Relaxed structures: R-3m KTbS2(0001) on R-3c Al2O3(0001)

4 cells of KTbS2(0001) on 3 of Al2O3(0001), with [11-20] along [10-10]; the film is strained by +1.8% and +1.8% in the plane and −1.2% along its normal. The learned potential PET-MAD placed the film on the substrate, for up to three pairs of terminations. DFT then relaxed up to 6 Å on each side of the interface, with the rest of the substrate held and the rest of the film rigid, and the same atoms of each slab alone.

The interface (48 Al, 12 K, 72 O, 24 S and 12 Tb atoms), relaxed in r2SCAN+rVV10:
168
Lattice="0 8.2256 0 -7.1236 -4.1128 0 0 0 51.2" pbc="T T F"
Al -2.374 -1.37 6.55
Al -4.748 2.742 6.55
Al 0.001 2.742 6.55
O -6.32 -2.845 6.743
O -4.053 -1.332 6.742
O -6.249 0.062 6.742
O -1.5 0.062 6.742
O -3.945 1.268 6.743
O -6.427 2.781 6.742
O -1.678 2.781 6.742
O -3.874 4.175 6.742
O -1.571 5.381 6.743
Al -2.374 1.37 7.625
Al -4.749 5.483 7.625
Al 0 5.483 7.625
Al -4.749 0 7.888
Al 0 0 7.888
Al -2.374 4.112 7.888
O -5.489 -1.463 8.889
O -3.112 0.089 8.889
O -5.646 1.371 8.89
O -0.896 1.371 8.89
O -3.115 2.649 8.889
O -5.486 4.202 8.889
O -0.737 4.202 8.889
O -3.271 5.484 8.89
O -0.74 6.762 8.889
Al -4.749 2.741 9.764
Al 0 2.741 9.764
Al -2.374 6.854 9.764
Al -4.749 -2.742 10.221
Al -2.375 1.371 10.221
Al 0 5.484 10.221
O -6.396 -2.631 11.066
O -3.829 -1.371 11.066
O -6.396 -0.111 11.066
O -1.647 -0.111 11.066
O -4.022 1.482 11.066
O -6.203 2.742 11.066
O -1.454 2.742 11.066
O -4.022 4.001 11.066
O -1.647 5.595 11.066
Al -4.749 0 11.904
Al 0 0 11.904
Al -2.374 4.113 11.904
Al -2.374 -1.371 12.387
Al -4.749 2.742 12.387
Al 0 2.742 12.387
O -5.476 -1.259 13.225
O -3.295 0 13.225
O -5.476 1.26 13.225
O -0.727 1.259 13.225
O -3.102 2.853 13.225
O -5.669 4.113 13.225
O -0.92 4.113 13.225
O -3.102 5.372 13.225
O -0.727 6.966 13.225
Al -4.749 -2.742 14.063
Al -2.374 1.371 14.063
Al 0 5.484 14.063
Al -4.749 0 14.546
Al 0 0 14.546
Al -2.374 4.113 14.546
O -6.203 -2.742 15.384
O -4.022 -1.482 15.384
O -6.396 0.111 15.384
O -1.647 0.111 15.384
O -3.829 1.371 15.384
O -6.396 2.63 15.384
O -1.647 2.631 15.384
O -4.022 4.224 15.384
O -1.454 5.484 15.384
Al -2.374 -1.371 16.222
Al -4.749 2.742 16.222
Al 0 2.742 16.222
Al -4.749 -2.742 16.704
Al -2.374 1.371 16.704
Al 0 5.484 16.704
O -5.669 -1.371 17.543
O -3.102 -0.111 17.543
O -5.476 1.482 17.543
O -0.727 1.482 17.543
O -3.295 2.742 17.543
O -5.476 4.001 17.543
O -0.727 4.001 17.543
O -3.102 5.595 17.543
O -0.92 6.855 17.543
Al -4.766 -0.027 18.395
Al -0.014 0.03 18.413
Al -2.344 4.115 18.408
Al -4.747 2.741 18.722
Al -0.004 2.744 18.879
Al -2.366 6.854 18.897
O -6.39 -2.833 19.72
O -4.037 -1.26 19.704
O -6.219 -0.006 19.722
O -1.44 0.009 19.717
O -1.645 2.838 19.726
O -1.637 5.358 19.714
O -4.025 1.363 19.773
O -6.291 2.805 19.786
O -3.91 4.059 19.77
Al -4.756 -2.704 20.749
Al -2.344 1.368 20.779
Al -0.028 5.457 20.806
Al -4.741 -0.038 21.007
Al -2.358 4.131 21.038
Al -0.034 0.007 21.056
Al -4.776 2.739 21.226
O -3.136 0.038 21.838
O -5.596 1.32 21.82
O -3.137 2.712 21.847
O -5.533 4.199 21.804
O -3.2 5.505 21.839
O -5.456 -1.409 21.948
O -0.87 1.334 21.928
O -0.806 4.188 21.93
O -0.737 6.811 21.874
Al 0 2.743 22.286
Al -2.333 6.868 22.56
K -4.127 1.115 23.901
K -4.26 4.59 23.904
S -2.624 -1.284 25.036
S -6.467 -3.257 25.693
S -6.418 0.837 25.694
S -2.841 2.888 25.792
Tb -1.645 0.836 27.021
Tb -1.639 4.957 26.98
Tb -5.359 -1.222 27.073
Tb -5.268 2.89 27.148
S -4.029 0.772 28.503
S -0.503 2.89 28.527
S -4.021 5.014 28.49
S -0.545 7.001 28.531
K -6.431 -3.277 30.637
K -2.869 -1.22 30.637
K -6.431 0.836 30.637
K -2.869 2.892 30.637
S -5.244 -1.22 32.77
S -1.683 0.836 32.77
S -5.244 2.893 32.77
S -1.683 4.949 32.77
Tb -4.056 0.836 34.232
Tb -0.494 2.893 34.232
Tb -4.056 4.949 34.232
Tb -0.494 7.005 34.232
S -6.431 -3.277 35.694
S -2.869 -1.221 35.694
S -6.431 0.835 35.694
S -2.869 2.892 35.694
K -5.244 -1.22 37.828
K -1.682 0.836 37.828
K -5.244 2.892 37.828
K -1.682 4.949 37.828
S -4.079 0.837 39.943
S -0.474 2.893 39.941
S -4.079 4.949 39.943
S -0.474 7.006 39.941
Tb -6.456 -3.282 41.429
Tb -2.845 -1.223 41.365
Tb -6.456 0.831 41.429
Tb -2.845 2.89 41.365
S -1.695 0.836 42.821
S -1.695 4.949 42.821
S -5.226 -1.222 42.868
S -5.226 2.891 42.868
K -4.026 0.832 44.677
K -4.026 4.945 44.677

The strained slab of R-3m KTbS2(0001) alone (12 K, 24 S and 12 Tb atoms), relaxed in r2SCAN+rVV10:
48
Lattice="0 8.2256 0 -7.1236 -4.1128 0 0 0 34.56" pbc="T T F"
K -4.076 0.841 6.841
K -4.076 4.953 6.841
S -2.873 -1.215 8.618
S -2.873 2.897 8.618
S -6.407 -3.271 8.663
S -6.407 0.842 8.663
Tb -5.258 -1.216 10.129
Tb -1.643 0.84 10.07
Tb -5.258 2.897 10.129
Tb -1.643 4.952 10.07
S -4.025 0.84 11.561
S -0.506 2.896 11.556
S -4.025 4.953 11.561
S -0.506 7.009 11.556
K -6.42 -3.271 13.682
K -2.858 -1.215 13.682
K -6.42 0.841 13.682
K -2.858 2.898 13.682
S -5.233 -1.215 15.816
S -1.671 0.842 15.816
S -5.233 2.898 15.816
S -1.671 4.955 15.816
Tb -4.044 0.842 17.277
Tb -0.483 2.898 17.277
Tb -4.044 4.954 17.277
Tb -0.483 7.011 17.277
S -6.42 -3.272 18.739
S -2.858 -1.216 18.739
S -6.42 0.841 18.739
S -2.858 2.897 18.739
K -5.232 -1.215 20.873
K -1.671 0.841 20.873
K -5.232 2.898 20.873
K -1.671 4.954 20.873
S -4.067 0.842 22.988
S -0.463 2.898 22.987
S -4.067 4.955 22.988
S -0.463 7.011 22.987
Tb -2.834 -1.218 24.41
Tb -2.834 2.895 24.41
Tb -6.445 -3.276 24.474
Tb -6.445 0.837 24.474
S -5.214 -1.217 25.914
S -1.684 0.842 25.867
S -5.214 2.896 25.914
S -1.684 4.954 25.867
K -4.015 0.838 27.722
K -4.015 4.951 27.722
